Relaxed point defects in Ba2Fe6O11 (Pnnm)

Each is one defect in a periodic cell, named by the atoms that it adds and removes. Nearby atoms may have rearranged, and its site needn't be the most stable one. Unless it was free, the lattice is the bulk crystal's, which may come from another functional.

One interstitial Zn atom (Ba16Fe48O88Zn, net moment 2 μB), relaxed in r2SCAN+U with the lattice free:
153
Lattice="5.2227 0.0111 8.9256 5.2261 0.0237 -8.9277 -15.596 23.0563 -0.0132" pbc="T T T"
O -9.609 21.922 -7.46
O 4.47 1.197 -7.447
Fe -2.562 11.504 -7.391
O -7.695 19.534 -7.327
O 2.436 3.52 -7.247
Fe 0.604 6.716 -7.089
Fe -5.728 16.527 -7.069
Fe 3.17 4.923 -6.301
Fe -8.353 18.136 -6.304
O -4.97 15.117 -6.163
O -3.266 10.212 -6.051
O -1.749 12.703 -6.058
Fe -5.196 13.272 -6.076
Fe 5.223 0.02 -5.961
Fe 0.119 9.908 -5.974
O 0.095 8.032 -5.914
Ba 0.595 3.212 -4.527
Fe -2.543 11.561 -4.45
O -4.258 12.81 -4.489
Ba -2.708 15.077 -4.517
O -8.095 18.414 -4.468
O -9.481 22.043 -4.463
O 4.33 1.049 -4.443
O 2.968 4.686 -4.45
Ba -2.383 8.057 -4.379
O -0.822 10.29 -4.4
Ba -5.73 19.839 -4.444
O 1.655 1.149 -3.057
O -12.032 21.937 -3.057
O -6.807 21.981 -3.056
O 6.876 1.143 -3.046
Fe -10.373 23.058 -2.972
O -3.323 10.332 -2.926
O -1.79 12.87 -2.945
Fe -5.209 13.253 -2.919
O -5.145 15.108 -2.932
Fe 0.13 9.845 -2.824
Fe 3.216 4.97 -2.613
O -0.194 8.003 -2.623
Fe -8.345 18.149 -2.626
O -0.171 4.865 -2.403
O -4.972 18.126 -2.347
O -10.199 18.166 -2.344
O 5.043 5.061 -2.189
O 2.415 6.619 -2.21
O -2.348 16.507 -2.186
O -7.586 16.524 -2.102
O -2.758 6.526 -2.019
Fe 0.573 6.497 -1.905
Fe -5.735 16.479 -1.846
Fe 2.659 1.704 -1.594
Fe 7.88 1.697 -1.583
O 2.583 3.563 -1.593
Fe -2.526 11.606 -1.608
O -7.657 19.548 -1.633
Fe -13.029 21.357 -1.596
Fe -7.799 21.39 -1.597
O -9.598 21.91 -1.45
O 4.447 1.161 -1.433
O -0.882 10.488 -1.404
O -4.206 12.718 -1.42
O 1.035 12.658 -1.423
O -6.023 10.236 -1.345
O 1.696 1.271 -0.007
O 6.912 1.255 -0.005
Ba 0.179 3.525 -0.015
Ba 5.366 3.489 0.012
O 0.42 6.626 -0.017
O -4.937 7.36 0.002
Ba 2.726 8.233 -0.008
Ba -1.702 8.354 -0.006
Zn -4.874 9.279 -0.01
O -3.436 10.508 0.013
O 1.764 10.52 -0.007
Fe 0.052 11.617 0.008
Fe -5.17 11.847 0.021
O -6.922 12.537 -0.046
O -1.696 12.591 -0.022
Ba -8.394 14.767 -0.02
Ba -3.01 14.842 -0.025
O -5.414 16.216 -0.01
O -10.728 16.316 0.003
Ba -10.547 19.501 0.008
Ba -5.309 19.523 -0.016
O -12.062 21.801 -0.015
O -6.829 21.834 -0.018
Fe -10.383 23.044 -0.021
O -5.983 10.329 1.344
O -0.855 10.506 1.403
O 1.012 12.667 1.403
O -4.228 12.772 1.41
O 4.465 1.178 1.481
Fe -2.517 11.623 1.55
O -9.621 21.894 1.464
Fe 2.649 1.699 1.595
Fe 7.87 1.688 1.591
O 2.555 3.557 1.618
O -7.689 19.542 1.58
Fe -13.027 21.357 1.58
Fe -7.798 21.386 1.571
Fe -5.743 16.492 1.822
Fe 0.559 6.49 1.871
O -2.787 6.526 2.047
O -7.598 16.527 2.069
O 5.014 5.089 2.2
O 2.394 6.617 2.204
O -2.355 16.501 2.164
O -4.977 18.143 2.31
O -0.201 4.86 2.355
O -10.207 18.154 2.355
Fe 3.192 4.971 2.624
O -0.217 8.001 2.568
Fe -8.349 18.151 2.609
Fe 0.132 9.832 2.815
O -3.315 10.396 2.937
O -1.788 12.866 2.901
Fe -5.216 13.292 2.904
O -5.161 15.149 2.945
O -12.061 21.944 3.047
O -6.828 21.963 3.04
Fe -10.377 23.045 2.953
O 1.678 1.129 3.063
O 6.905 1.098 3.053
Ba -2.376 8.055 4.381
O -0.785 10.226 4.404
O -8.073 18.41 4.447
Ba -5.71 19.831 4.446
Fe -7.761 23.058 4.441
Fe 2.611 0.004 4.451
O 4.334 1.049 4.472
Ba 0.571 3.211 4.493
O 2.931 4.692 4.46
Fe -2.541 11.551 4.465
O -4.303 12.849 4.484
Ba -2.722 15.063 4.486
O -9.486 22.029 4.477
O 0.11 7.954 5.883
Fe 5.224 0.018 5.967
Fe 0.123 9.834 5.981
O -3.282 10.198 6.027
O -1.731 12.628 5.973
Fe -5.21 13.275 6.074
O -4.954 15.116 6.191
Fe 3.187 4.912 6.307
Fe -8.351 18.127 6.28
Fe 0.623 6.681 7.097
Fe -5.729 16.528 7.073
O 2.52 3.524 7.323
O -7.714 19.521 7.32
Fe -2.572 11.481 7.388
O 4.453 1.168 7.497
O -9.593 21.923 7.477
Fe -10.373 23.059 8.905

One interstitial Co atom (Ba16CoFe48O88, net moment 3 μB), relaxed in r2SCAN+U with the lattice free:
153
Lattice="5.233 0.0076 8.9331 5.2215 0.0128 -8.9263 -15.6362 23.0483 -0.0168" pbc="T T T"
O 4.456 1.168 -7.453
O -4.179 12.757 -7.482
O -9.67 21.874 -7.472
Fe -2.548 11.597 -7.43
O 2.524 3.545 -7.309
O -7.718 19.523 -7.331
Fe -5.786 16.457 -7.091
Fe 0.517 6.48 -7.045
Fe 3.188 4.958 -6.318
O -0.277 7.982 -6.349
Fe -8.403 18.13 -6.323
Fe 0.077 9.812 -6.131
O -3.323 10.388 -5.98
Fe -5.212 13.238 -6.031
O -5.209 15.096 -5.981
Fe -10.425 23.028 -5.983
O -1.81 12.727 -5.931
Ba -2.416 7.987 -4.57
O 4.325 1.038 -4.46
Ba 0.591 3.209 -4.452
O 2.982 4.649 -4.478
O -0.89 10.261 -4.547
Fe -2.57 11.533 -4.471
O -8.154 18.413 -4.485
Ba -5.78 19.817 -4.494
O -9.532 22.015 -4.457
Fe -7.807 23.05 -4.492
O -4.236 12.791 -4.446
Ba -2.732 15.092 -4.435
O 1.646 1.113 -3.055
O 6.871 1.16 -3.063
O 0.142 7.966 -3.128
O -3.315 10.324 -3.058
O -12.079 21.937 -3.064
O -6.858 21.935 -3.064
Fe 5.218 0.011 -2.965
Fe 0.091 9.838 -2.994
O -1.761 12.608 -3.015
Fe -5.212 13.253 -2.872
O -5.003 15.101 -2.797
Fe -8.408 18.112 -2.651
Fe 3.201 4.908 -2.63
O 5.064 4.878 -2.395
O -5.031 18.16 -2.377
O -10.255 18.102 -2.335
O -0.176 5.063 -2.224
O -2.792 6.604 -2.183
O -7.619 16.468 -2.211
O 2.466 6.537 -2.061
O -2.428 16.522 -2.081
Fe 0.621 6.719 -1.86
Fe -5.77 16.503 -1.887
Fe 2.654 1.669 -1.594
Fe 7.883 1.705 -1.601
O 2.523 3.521 -1.618
O -7.757 19.504 -1.616
Fe -13.074 21.359 -1.601
Fe -7.853 21.352 -1.603
Fe -2.559 11.479 -1.516
O -9.638 21.909 -1.457
O 4.45 1.16 -1.436
O -0.905 10.214 -1.447
O -6.129 10.482 -1.448
O -4.203 12.638 -1.433
O 0.312 7.413 -0.053
O -3.505 10.446 -0.066
O 1.683 1.227 -0.017
O 6.919 1.273 -0.013
Ba 0.142 3.473 -0.028
Ba 5.408 3.531 -0.016
O 5.641 6.617 0.001
Ba 3.489 8.346 -0.039
Co 0.294 9.422 -0.04
O 1.863 10.51 -0.033
Fe -5.185 11.574 -0.017
Fe 0.051 11.844 0.007
O -1.777 12.526 -0.042
O -6.907 12.602 -0.021
Ba -8.306 14.81 -0.048
Ba -3.211 14.751 0.005
O -10.702 16.191 -0.004
O -5.549 16.321 -0.031
Ba -10.585 19.486 -0.005
Ba -5.371 19.49 -0.015
O -12.101 21.799 -0.022
O -6.882 21.793 -0.021
Fe -10.415 23.047 -0.029
Fe -5.2 23.035 -0.026
Ba -2.477 8.181 0.063
O -0.844 10.266 1.373
O -6.101 10.465 1.369
O -4.231 12.598 1.406
O 4.464 1.182 1.473
Fe -2.574 11.458 1.5
O -9.656 21.895 1.46
Fe 2.637 1.657 1.582
Fe 7.874 1.698 1.589
O -7.747 19.505 1.59
Fe -13.07 21.354 1.567
Fe -7.847 21.353 1.574
O 2.414 3.496 1.678
Fe 0.61 6.706 1.763
Fe -5.781 16.497 1.822
O 2.442 6.517 1.992
O -0.23 5.077 2.122
O -7.628 16.463 2.147
O -2.406 16.511 2.098
O -2.871 6.582 2.24
O -10.243 18.094 2.326
O -5.024 18.14 2.331
O 5.009 4.845 2.362
Fe 3.153 4.9 2.613
Fe -8.394 18.109 2.62
O -5.038 15.072 2.714
O -3.32 10.158 2.843
Fe -5.221 13.227 2.841
Fe 0.108 9.84 2.926
O -1.749 12.619 2.892
Fe -10.417 23.054 2.945
O 1.675 1.074 3.048
O 0.121 7.967 3.005
O -12.1 21.94 3.033
O -6.877 21.931 3.042
O 6.906 1.124 3.059
Ba 0.577 3.209 4.382
Fe -2.567 11.517 4.422
O -4.3 12.844 4.427
Ba -2.723 15.029 4.414
Fe -7.801 23.046 4.433
O 4.332 1.04 4.481
O 2.927 4.729 4.471
Ba -2.388 8.04 4.533
O -0.81 10.219 4.499
O -8.108 18.36 4.456
Ba -5.756 19.807 4.475
O -9.528 22.015 4.457
O -3.361 10.395 5.926
O -1.772 12.827 5.947
Fe -10.415 23.035 5.948
Fe -5.228 13.257 6.002
O -5.237 15.114 5.976
Fe 0.123 9.844 6.079
Fe 3.228 4.965 6.309
O -0.14 8.002 6.306
Fe -8.396 18.133 6.298
Fe 0.597 6.49 7.044
Fe -5.797 16.468 7.096
O 2.613 3.551 7.332
Fe -2.539 11.625 7.33
O -7.723 19.523 7.312
O 4.448 1.143 7.49
O -4.179 12.754 7.453
O -9.64 21.888 7.472

One interstitial P atom (Ba16Fe48O88P, net moment 3 μB), relaxed in r2SCAN+U with the lattice free:
153
Lattice="5.1911 -0.0275 8.9289 5.2244 -0.0026 -8.9484 15.5562 23.1353 -0.0615" pbc="T T T"
O 7.747 3.769 -7.494
O 18.199 19.539 -7.478
Fe 12.99 11.56 -7.434
Fe 17.563 18.165 -6.404
Fe 8.418 5.049 -6.332
O 6.95 1.001 -6.094
O 10.373 8.006 -6.053
Fe 15.544 13.25 -6.072
O 15.61 15.107 -6.086
Fe 5.131 0.088 -5.994
Fe 10.429 9.862 -6.049
O 19.1 22.027 -6.03
O 12.235 10.394 -5.947
O 13.743 12.71 -5.944
O 4.298 1.104 -4.562
O 17.832 18.407 -4.557
O 21.594 22.194 -4.589
Fe 7.773 0.009 -4.526
O 8.081 4.724 -4.519
Ba 13.143 8.003 -4.498
O 14.666 10.286 -4.466
Fe 12.983 11.553 -4.453
O 11.309 12.813 -4.454
Ba 12.861 15.115 -4.464
Ba 20.192 19.911 -4.388
Ba 5.694 3.3 -4.35
O 6.877 1.16 -3.181
O 19.105 22.057 -3.224
O 12.215 10.382 -3.03
O 13.761 12.697 -3.024
Fe 5.205 0.022 -2.948
Fe 10.42 9.867 -2.869
Fe 15.555 13.225 -2.892
O 15.685 15.072 -2.861
O 10.269 8.019 -2.83
Fe 8.332 5.001 -2.679
Fe 17.65 18.114 -2.708
O 4.937 4.985 -2.307
O 10.167 4.981 -2.344
O 15.823 18.079 -2.327
O 21.039 18.144 -2.304
O 7.566 6.627 -2.16
O 12.782 6.593 -2.167
O 18.421 16.482 -2.226
O 13.185 16.457 -2.029
Fe 20.257 16.494 -1.858
Fe 5.723 6.629 -1.832
Fe 10.94 6.616 -1.841
Fe 15.039 16.448 -1.818
O 18.363 19.562 -1.813
Fe 18.096 21.404 -1.787
Fe 23.381 21.356 -1.762
O 9.663 1.3 -1.696
Fe 2.644 1.717 -1.672
Fe 7.86 1.749 -1.706
O 7.6 3.592 -1.743
O 21.601 21.845 -1.733
O 16.295 21.876 -1.679
O 4.469 1.364 -1.641
Fe 12.981 11.541 -1.5
O 9.417 10.425 -1.407
O 14.634 10.42 -1.412
O 11.321 12.644 -1.415
O 16.536 12.648 -1.424
O 19.169 21.958 -0.359
Fe 5.316 0.014 -0.216
Fe 10.303 -0.007 -0.209
O 6.954 1.293 -0.098
Ba 17.661 14.772 -0.079
Ba 15.368 19.498 -0.062
O 24.295 21.787 -0.139
O 1.761 1.205 -0.021
Ba 5.425 3.58 -0.032
Ba 10.525 3.565 -0.037
O 10.691 6.828 0.008
O 5.494 6.852 0.017
Ba 8.346 8.323 -0.014
Ba 13.56 8.311 -0.038
O 12.09 10.496 -0.009
O 17.295 10.495 -0.018
Fe 10.372 11.537 0.025
Fe 15.582 11.546 0.019
O 8.662 12.586 -0.002
O 13.858 12.572 -0.007
Ba 12.36 14.766 -0.029
O 15.322 16.213 0.018
O 20.427 16.184 -0.017
Ba 20.497 19.676 0.005
Fe 18.233 22.725 1.086
O 4.299 1.034 1.448
O 9.681 1.137 1.417
O 9.441 10.425 1.417
O 14.658 10.412 1.409
O 11.291 12.657 1.418
O 16.507 12.67 1.404
O 21.53 21.928 1.385
Fe 7.902 1.714 1.499
O 7.838 3.572 1.47
Fe 12.975 11.534 1.507
O 18.103 19.535 1.497
Fe 23.316 21.371 1.453
Fe 2.654 1.965 1.554
O 16.551 21.545 1.574
Fe 14.942 16.437 1.837
Fe 20.155 16.483 1.812
Fe 5.783 6.614 1.858
Fe 10.979 6.612 1.851
O 18.291 16.471 2.033
O 7.637 6.587 2.113
O 12.838 6.663 2.128
O 13.08 16.504 2.064
O 20.887 18.145 2.296
O 5.049 4.961 2.368
O 10.249 4.963 2.373
O 15.662 18.068 2.389
P 17.471 20.612 2.519
Fe 8.388 4.937 2.602
Fe 17.496 18.036 2.687
Fe 5.35 0.026 2.834
O 18.701 21.598 2.839
O 10.309 8.001 2.872
Fe 10.405 9.856 2.888
Fe 15.538 13.225 2.882
O 15.553 15.076 2.928
O 6.895 1.173 2.965
O 12.218 10.373 2.997
O 13.727 12.691 2.992
O 4.293 0.917 4.273
O 21.63 22.073 4.282
Fe 7.803 -0.026 4.381
O 8.072 4.671 4.436
Ba 12.805 15.098 4.408
Ba 13.119 8.027 4.46
O 14.654 10.277 4.473
Fe 12.97 11.549 4.483
O 11.29 12.808 4.466
O 18.01 17.992 4.475
Ba 5.715 3.197 4.584
Ba 20.267 19.785 4.593
O 19.082 22.012 5.698
O 6.849 1.066 5.797
Fe 20.747 23.087 5.846
O 12.19 10.384 5.906
O 13.743 12.702 5.912
O 10.247 8.006 6.107
Fe 10.396 9.855 6.069
Fe 15.539 13.234 6.055
O 15.73 15.075 6.135
Fe 8.285 4.943 6.286
Fe 17.649 18.052 6.312
O 18.479 19.532 7.037
O 7.522 3.523 7.191
Fe 12.963 11.531 7.437
